Relaxed structures from a DFT study of the Ga vacancy at the Ga core of the 30° Shockley partial in GaAs (F-43m)

They can include metastable forms and reference structures, such as a clean host or a free molecule. Learned potentials proposed many of the starting structures, and made any amorphous part.

The defect in the dipole's cell (As288Ga287, net moment 1 μB), relaxed in r2SCAN:
575
Lattice="21.4436 -19.6645 0.9696 20.3312 19.6645 -0.8532 0 0 16.0337" pbc="T T T"
As 12.496 9.42 -0.364
Ga 28.736 10.215 -0.265
Ga 14.818 10.274 -0.272
As 14.827 12.75 -0.298
As 17.202 6.15 -0.18
Ga 26.469 6.944 -0.158
As 19.491 9.411 -0.171
As 26.434 9.393 -0.186
Ga 21.809 10.219 -0.153
Ga 17.168 13.544 -0.186
Ga 24.116 13.482 -0.153
Ga 17.271 3.698 -0.102
As 24.163 6.128 -0.119
Ga 19.523 6.958 -0.139
As 21.805 12.672 -0.139
As 24.137 15.935 -0.093
As 17.215 15.996 -0.148
Ga 19.555 16.807 -0.07
As 21.925 2.861 -0.037
Ga 24.229 3.677 -0.045
As 19.742 -0.402 0.088
As 26.686 -0.418 0.119
Ga 15.225 0.424 0.068
Ga 22.047 0.41 0.083
Ga 28.97 0.432 0.079
As 17.568 -3.67 0.223
As 24.537 -3.682 0.239
Ga 19.873 -2.854 0.196
As 12.979 -0.449 0.15
Ga 12.992 -2.91 0.295
Ga 26.854 -2.871 0.279
As 29.28 -6.951 0.414
As 31.611 -3.619 0.423
Ga 10.735 -6.301 0.477
Ga 31.604 -6.093 0.499
As 10.762 -3.892 0.479
As 8.4 -7.013 0.603
Ga 6.102 -2.903 0.716
Ga 33.932 -2.696 0.669
As 33.905 -0.209 0.81
As 6.145 -0.428 0.853
Ga 3.906 0.444 0.947
Ga 38.841 0.414 0.917
As 41.167 -0.397 1.032
As 4.229 2.886 1.193
Ga 6.587 3.686 1.264
Ga 34.582 3.826 1.402
As 6.643 6.144 1.371
As 34.532 6.253 1.56
Ga 8.986 6.93 1.561
Ga 11.33 10.258 1.615
As 11.437 2.815 1.688
As 13.696 6.142 1.724
Ga 29.913 7.018 1.74
As 15.995 9.438 1.749
As 29.899 9.451 1.732
As 9.588 -0.618 1.767
As 32.259 3.044 1.819
Ga 13.752 3.685 1.807
As 27.631 6.145 1.847
Ga 16.019 6.976 1.799
Ga 18.324 10.243 1.821
Ga 25.279 10.206 1.826
As 18.328 12.699 1.823
As 25.267 12.656 1.837
As 18.446 2.871 1.93
Ga 27.679 3.692 1.928
As 20.69 6.136 1.879
Ga 23.004 6.945 1.884
As 22.968 9.397 1.852
Ga 20.653 13.506 1.867
As 20.699 15.96 1.925
Ga 23.018 16.781 1.934
As 25.388 2.862 1.973
Ga 20.759 3.684 1.954
As 16.293 -0.402 2.129
As 23.219 -0.413 2.101
Ga 11.772 0.401 2.083
Ga 18.593 0.423 2.094
Ga 25.511 0.412 2.099
As 18.751 -16.786 2.161
Ga 21.046 -15.954 2.153
As 21.118 -13.495 2.247
As 21.045 -3.673 2.211
Ga 16.416 -2.855 2.229
Ga 23.356 -2.865 2.223
As 29.991 -0.419 2.169
Ga 23.432 -12.681 2.261
Ga 16.513 -12.633 2.31
As 16.511 -10.187 2.346
As 23.453 -10.223 2.295
Ga 18.82 -9.385 2.297
Ga 25.775 -9.416 2.341
As 25.763 -6.958 2.322
As 18.793 -6.934 2.285
Ga 21.104 -6.126 2.271
As 14.123 -3.691 2.315
As 28.044 -3.688 2.32
Ga 32.142 0.639 2.254
Ga 14.162 -6.145 2.361
Ga 28.086 -6.146 2.394
Ga 9.56 -3.007 2.411
Ga 30.368 -2.852 2.369
As 30.452 -10.258 2.489
Ga 11.885 -9.426 2.485
As 11.867 -6.985 2.506
As 32.788 -6.93 2.529
Ga 7.242 -6.207 2.625
Ga 35.116 -6.083 2.665
As 7.255 -3.761 2.668
As 35.151 -3.605 2.672
Ga 7.494 0.414 2.744
Ga 37.516 -2.836 2.831
As 2.817 -0.418 2.945
Ga 35.451 0.539 2.874
As 37.714 -0.376 2.966
Ga 0.525 0.431 2.962
As 7.803 2.827 3.258
As 35.631 2.95 3.415
Ga 10.176 3.589 3.612
As 10.17 6.074 3.598
Ga 33.389 7.022 3.584
As 12.497 9.414 3.645
As 31.063 6.278 3.747
Ga 12.497 6.939 3.702
Ga 14.822 10.254 3.739
As 14.833 12.723 3.721
Ga 31.078 3.868 3.783
As 17.195 6.147 3.824
As 19.489 9.413 3.832
As 26.441 9.403 3.828
Ga 28.748 10.222 3.762
Ga 17.17 13.522 3.825
As 14.939 2.865 3.857
As 28.84 2.882 3.934
Ga 17.263 3.69 3.91
As 24.171 6.132 3.895
Ga 19.519 6.958 3.87
Ga 26.476 6.953 3.856
Ga 21.81 10.223 3.855
As 21.812 12.68 3.865
Ga 24.129 13.492 3.855
As 17.215 15.98 3.876
As 24.176 15.951 3.912
Ga 19.551 16.792 3.937
As 21.932 2.864 3.976
Ga 24.234 3.68 3.972
As 22.194 -16.776 4.148
As 19.78 -0.404 4.098
Ga 15.07 0.421 4.102
Ga 22.075 0.414 4.099
Ga 24.519 -15.953 4.173
Ga 17.623 -15.948 4.178
As 17.582 -3.675 4.232
As 24.53 -3.689 4.249
Ga 19.883 -2.856 4.207
As 12.744 -0.427 4.206
As 26.614 -0.425 4.152
Ga 28.872 0.419 4.154
As 17.652 -13.486 4.289
As 24.59 -13.497 4.267
Ga 19.96 -12.67 4.256
Ga 26.92 -12.688 4.335
As 19.971 -10.213 4.296
Ga 22.286 -9.404 4.296
As 22.266 -6.948 4.284
Ga 17.636 -6.127 4.291
Ga 24.585 -6.144 4.312
Ga 12.946 -2.876 4.309
Ga 26.848 -2.874 4.294
As 26.951 -10.226 4.358
Ga 15.357 -9.393 4.363
As 15.332 -6.946 4.353
As 29.293 -6.942 4.42
As 31.643 -3.602 4.419
As 13.054 -10.213 4.462
Ga 29.284 -9.415 4.466
Ga 10.677 -6.136 4.5
Ga 31.623 -6.086 4.502
As 10.642 -3.656 4.505
As 8.391 -6.994 4.623
Ga 6.168 -2.907 4.719
Ga 34.023 -2.838 4.708
As 6.407 -0.44 4.811
As 34.356 -0.385 4.933
Ga 4.075 0.416 4.916
As 41.122 -0.407 5.048
Ga 38.831 0.443 5.057
Ga 32.194 0.672 5.067
As 4.254 2.872 5.191
Ga 6.601 3.674 5.258
As 6.651 6.136 5.368
Ga 34.543 3.778 5.476
As 34.544 6.214 5.557
Ga 8.989 6.927 5.562
Ga 11.328 10.254 5.623
As 11.395 2.79 5.72
As 32.248 3.001 5.726
As 13.684 6.123 5.737
Ga 13.731 3.659 5.825
Ga 16.012 6.958 5.808
Ga 29.927 6.984 5.793
As 15.994 9.419 5.76
As 29.906 9.426 5.761
Ga 18.322 10.232 5.828
Ga 25.276 10.201 5.839
As 18.33 12.69 5.833
As 18.45 2.874 5.938
Ga 27.687 3.694 5.928
As 20.69 6.137 5.887
As 27.632 6.143 5.865
Ga 23.004 6.944 5.894
As 22.964 9.396 5.862
As 25.258 12.65 5.853
Ga 20.655 13.503 5.872
As 20.701 15.959 5.93
Ga 23.022 16.786 5.929
As 25.396 2.858 5.992
Ga 20.763 3.685 5.965
As 16.315 -0.408 6.081
As 23.214 -0.415 6.138
As 30.222 -0.375 6.089
Ga 18.608 0.424 6.074
As 18.723 -16.771 6.186
Ga 21.042 -15.95 6.161
As 21.043 -3.677 6.226
Ga 16.416 -2.861 6.225
Ga 23.354 -2.868 6.236
Ga 25.506 0.407 6.152
As 21.106 -13.493 6.254
Ga 16.523 -12.658 6.315
Ga 23.425 -12.675 6.269
As 23.452 -10.218 6.303
Ga 18.818 -9.395 6.308
As 18.79 -6.942 6.298
As 25.773 -6.95 6.329
Ga 21.101 -6.131 6.283
As 14.124 -3.699 6.296
As 28.075 -3.67 6.321
Ga 11.633 0.39 6.279
As 16.51 -10.207 6.355
Ga 25.777 -9.41 6.351
Ga 14.165 -6.152 6.359
Ga 28.102 -6.134 6.399
Ga 30.408 -2.828 6.366
As 30.452 -10.262 6.495
Ga 11.885 -9.435 6.469
As 11.869 -6.994 6.454
As 32.787 -6.935 6.541
Ga 9.526 -3.008 6.63
Ga 7.233 -6.219 6.652
Ga 35.127 -6.136 6.7
As 7.228 -3.777 6.716
As 35.175 -3.674 6.733
Ga 37.526 -2.863 6.867
As 2.844 -0.411 6.887
Ga 0.545 0.429 6.938
Ga 7.351 0.432 6.939
As 37.713 -0.402 7.068
Ga 35.442 0.491 7.051
As 9.52 -0.613 7.254
As 7.763 2.851 7.285
As 35.622 2.916 7.464
Ga 10.152 3.605 7.634
As 10.159 6.083 7.609
Ga 33.397 6.99 7.599
Ga 12.492 6.937 7.71
As 12.495 9.409 7.653
As 14.846 12.69 7.747
Ga 31.138 3.664 7.836
As 31.111 6.13 7.762
As 17.198 6.154 7.836
As 19.486 9.414 7.843
As 26.436 9.388 7.84
Ga 14.827 10.23 7.754
Ga 28.741 10.202 7.778
Ga 17.178 13.507 7.842
As 14.957 2.863 7.865
As 28.848 2.875 7.945
Ga 17.268 3.701 7.916
As 24.166 6.127 7.908
Ga 26.474 6.938 7.874
Ga 19.52 6.96 7.878
Ga 21.805 10.221 7.863
As 21.799 12.675 7.876
Ga 24.112 13.484 7.864
As 24.132 15.938 7.923
As 17.231 15.963 7.902
As 21.933 2.861 7.989
Ga 24.24 3.675 7.987
Ga 19.568 16.79 7.955
As 19.747 -0.402 8.118
As 26.756 -0.417 8.137
Ga 15.221 0.425 8.087
Ga 22.055 0.409 8.125
Ga 29.06 0.442 8.109
As 22.192 -16.779 8.15
Ga 24.523 -15.957 8.169
Ga 17.604 -15.946 8.222
As 17.567 -3.675 8.243
Ga 19.872 -2.855 8.217
As 12.975 -0.449 8.169
As 17.65 -13.49 8.309
As 24.589 -13.5 8.266
Ga 19.961 -12.675 8.272
Ga 26.922 -12.699 8.336
As 19.973 -10.218 8.306
Ga 22.287 -9.405 8.306
As 22.272 -6.948 8.291
Ga 17.623 -6.13 8.301
Ga 24.591 -6.14 8.317
As 24.544 -3.683 8.253
Ga 12.99 -2.911 8.314
Ga 26.865 -2.873 8.292
As 26.951 -10.234 8.364
Ga 15.348 -9.409 8.372
As 15.317 -6.955 8.363
As 29.293 -6.945 8.427
As 31.649 -3.595 8.435
As 13.038 -10.223 8.469
Ga 29.283 -9.42 8.473
Ga 10.733 -6.303 8.504
Ga 31.622 -6.081 8.514
As 10.76 -3.893 8.501
As 8.4 -7.023 8.633
Ga 6.097 -2.901 8.732
Ga 34.041 -2.842 8.746
As 6.134 -0.426 8.865
As 34.341 -0.407 9.026
Ga 3.891 0.444 8.958
As 41.192 -0.41 9.066
Ga 38.894 0.425 9.116
As 4.22 2.884 9.209
Ga 6.581 3.683 9.279
As 6.637 6.14 9.387
Ga 34.55 3.731 9.568
As 34.549 6.176 9.576
Ga 8.982 6.924 9.577
Ga 11.324 10.248 9.631
As 11.434 2.815 9.705
As 13.694 6.14 9.743
As 9.581 -0.616 9.78
Ga 13.749 3.684 9.825
Ga 29.958 6.936 9.785
Ga 16.018 6.968 9.823
As 15.995 9.427 9.785
As 29.917 9.39 9.758
Ga 18.323 10.235 9.842
Ga 25.274 10.206 9.844
As 18.444 2.872 9.947
As 32.29 2.86 9.856
As 20.685 6.138 9.896
As 27.649 6.127 9.873
Ga 22.999 6.947 9.902
As 22.963 9.399 9.869
As 18.33 12.689 9.856
As 25.263 12.657 9.854
Ga 20.653 13.503 9.889
As 25.417 2.851 9.999
Ga 20.757 3.686 9.972
Ga 27.713 3.675 9.966
As 20.7 15.956 9.955
Ga 23.018 16.782 9.954
As 16.288 -0.405 10.147
As 23.275 -0.41 10.129
Ga 11.766 0.402 10.1
Ga 18.587 0.422 10.113
Ga 25.595 0.401 10.139
As 18.731 -16.78 10.208
Ga 21.046 -15.957 10.176
As 21.052 -3.674 10.227
Ga 16.413 -2.859 10.247
Ga 23.366 -2.864 10.24
As 30.174 -0.429 10.173
As 21.108 -13.499 10.267
Ga 16.522 -12.672 10.343
Ga 23.427 -12.686 10.278
As 23.449 -10.227 10.312
Ga 18.817 -9.399 10.315
As 25.762 -6.962 10.335
As 18.794 -6.945 10.301
Ga 21.105 -6.129 10.287
As 14.121 -3.699 10.332
As 28.047 -3.695 10.326
Ga 32.43 0.427 10.292
As 16.51 -10.219 10.362
Ga 25.772 -9.42 10.356
Ga 14.16 -6.154 10.378
Ga 28.086 -6.153 10.405
Ga 9.554 -3.004 10.427
Ga 30.373 -2.879 10.39
As 30.446 -10.266 10.506
Ga 11.89 -9.45 10.51
As 11.867 -7.003 10.526
As 32.78 -6.945 10.552
Ga 7.237 -6.203 10.642
Ga 35.128 -6.161 10.716
As 7.25 -3.757 10.684
As 35.18 -3.713 10.744
Ga 7.487 0.416 10.757
Ga 37.535 -2.883 10.896
As 2.822 -0.418 10.966
Ga 0.532 0.43 11.015
As 37.817 -0.44 11.138
Ga 35.581 0.437 11.119
As 7.8 2.828 11.273
As 35.665 2.884 11.535
Ga 10.173 3.589 11.629
As 10.167 6.074 11.615
Ga 33.415 6.96 11.622
Ga 12.495 6.938 11.72
As 12.493 9.413 11.664
As 17.193 6.145 11.847
As 31.114 6.142 11.789
As 26.441 9.398 11.839
Ga 14.82 10.247 11.778
Ga 28.75 10.212 11.763
As 14.834 12.712 11.779
As 14.936 2.865 11.874
Ga 17.26 3.689 11.928
Ga 31.166 3.688 11.876
As 24.171 6.13 11.907
Ga 26.478 6.947 11.87
Ga 19.516 6.957 11.888
As 19.488 9.412 11.854
Ga 21.808 10.224 11.872
As 21.812 12.679 11.886
Ga 17.171 13.517 11.861
Ga 24.128 13.494 11.871
As 17.218 15.964 11.94
As 24.176 15.952 11.93
As 21.936 2.863 11.987
As 28.879 2.858 11.98
Ga 24.24 3.677 11.984
Ga 19.548 16.792 11.969
As 19.785 -0.405 12.107
Ga 15.064 0.42 12.118
Ga 22.084 0.412 12.104
As 22.181 -16.776 12.177
Ga 24.509 -15.956 12.19
As 17.583 -3.68 12.247
Ga 19.885 -2.858 12.22
As 12.739 -0.429 12.222
As 26.77 -0.415 12.186
Ga 29.093 0.415 12.207
Ga 17.627 -15.96 12.267
As 17.658 -13.495 12.33
As 24.582 -13.501 12.285
Ga 19.962 -12.673 12.286
As 19.973 -10.214 12.316
Ga 22.288 -9.402 12.314
As 22.271 -6.945 12.3
Ga 17.634 -6.133 12.306
Ga 24.592 -6.138 12.327
As 24.545 -3.681 12.263
Ga 12.943 -2.878 12.323
Ga 26.867 -2.87 12.308
Ga 26.912 -12.697 12.351
As 26.94 -10.238 12.375
Ga 15.356 -9.409 12.378
As 15.331 -6.959 12.365
As 29.265 -6.97 12.436
As 31.567 -3.671 12.448
As 33.668 -0.374 12.415
As 13.061 -10.26 12.476
Ga 29.269 -9.435 12.484
Ga 10.674 -6.138 12.511
Ga 31.585 -6.129 12.526
As 10.639 -3.657 12.518
As 8.391 -7.001 12.63
Ga 33.896 -2.826 12.633
Ga 6.167 -2.902 12.735
As 6.414 -0.438 12.828
Ga 4.084 0.418 12.936
As 41.147 -0.412 13.101
As 4.253 2.874 13.207
Ga 38.849 0.405 13.27
Ga 6.599 3.676 13.273
As 6.65 6.137 13.384
As 34.569 6.18 13.601
Ga 8.99 6.93 13.58
Ga 11.33 10.264 13.641
As 11.394 2.791 13.736
Ga 34.647 3.725 13.695
Ga 13.731 3.661 13.842
As 13.683 6.124 13.755
Ga 16.011 6.958 13.833
Ga 29.933 6.977 13.776
As 15.996 9.419 13.79
As 29.907 9.421 13.754
Ga 25.275 10.202 13.849
As 32.34 2.934 13.91
As 20.689 6.136 13.901
As 27.636 6.138 13.872
Ga 23.002 6.945 13.904
As 22.964 9.396 13.875
Ga 18.324 10.232 13.852
As 18.334 12.687 13.863
As 25.259 12.651 13.866
Ga 20.657 13.504 13.894
Ga 23.025 16.785 13.95
As 18.449 2.871 13.951
As 25.398 2.856 13.999
Ga 20.76 3.684 13.973
Ga 27.692 3.687 13.956
As 20.706 15.957 13.954
As 16.314 -0.409 14.091
As 23.228 -0.414 14.133
Ga 18.606 0.422 14.081
Ga 25.527 0.404 14.13
Ga 21.027 -15.948 14.199
As 21.047 -3.674 14.24
Ga 16.416 -2.862 14.238
Ga 23.36 -2.866 14.247
As 18.729 -16.775 14.265
As 21.112 -13.49 14.281
Ga 23.425 -12.673 14.289
As 23.452 -10.216 14.322
Ga 18.821 -9.389 14.327
As 18.793 -6.937 14.314
As 25.769 -6.95 14.347
Ga 21.105 -6.128 14.298
As 14.124 -3.7 14.308
As 28.062 -3.672 14.343
As 30.348 -0.368 14.269
Ga 11.634 0.391 14.296
Ga 16.525 -12.646 14.354
As 16.513 -10.197 14.373
Ga 25.775 -9.41 14.368
Ga 14.165 -6.153 14.369
Ga 28.095 -6.137 14.418
Ga 30.387 -2.83 14.418
As 30.452 -10.26 14.512
Ga 11.886 -9.438 14.469
As 11.869 -6.997 14.459
Ga 32.705 0.552 14.482
As 32.782 -6.925 14.559
Ga 9.527 -3.005 14.644
Ga 7.233 -6.216 14.657
Ga 35.095 -6.016 14.697
As 7.229 -3.774 14.728
As 35.136 -3.527 14.702
Ga 37.536 -2.686 14.875
As 2.872 -0.414 14.912
Ga 0.578 0.421 14.969
Ga 7.355 0.435 14.959
As 37.392 -0.257 15.072
As 9.524 -0.612 15.273
As 7.765 2.855 15.302
As 35.694 2.699 15.587
As 10.161 6.088 15.626
Ga 33.397 7.026 15.602
Ga 10.154 3.608 15.651
Ga 12.494 6.945 15.728
Ga 31.109 3.775 15.843
As 31.088 6.215 15.776
As 14.959 2.863 15.88
As 28.843 2.883 15.966
As 22.206 -16.781 16.171
Ga 24.526 -15.956 16.188
Ga 17.526 -15.906 16.275
As 17.666 -13.456 16.337
As 24.593 -13.499 16.284
Ga 19.967 -12.655 16.294
As 19.981 -10.202 16.325
Ga 22.292 -9.395 16.324
As 22.273 -6.941 16.309
Ga 17.625 -6.123 16.316
Ga 24.59 -6.137 16.336
Ga 26.923 -12.699 16.353
As 26.949 -10.235 16.381
Ga 15.348 -9.391 16.386
As 15.318 -6.94 16.377
As 13.036 -10.194 16.476
Ga 29.279 -9.423 16.49
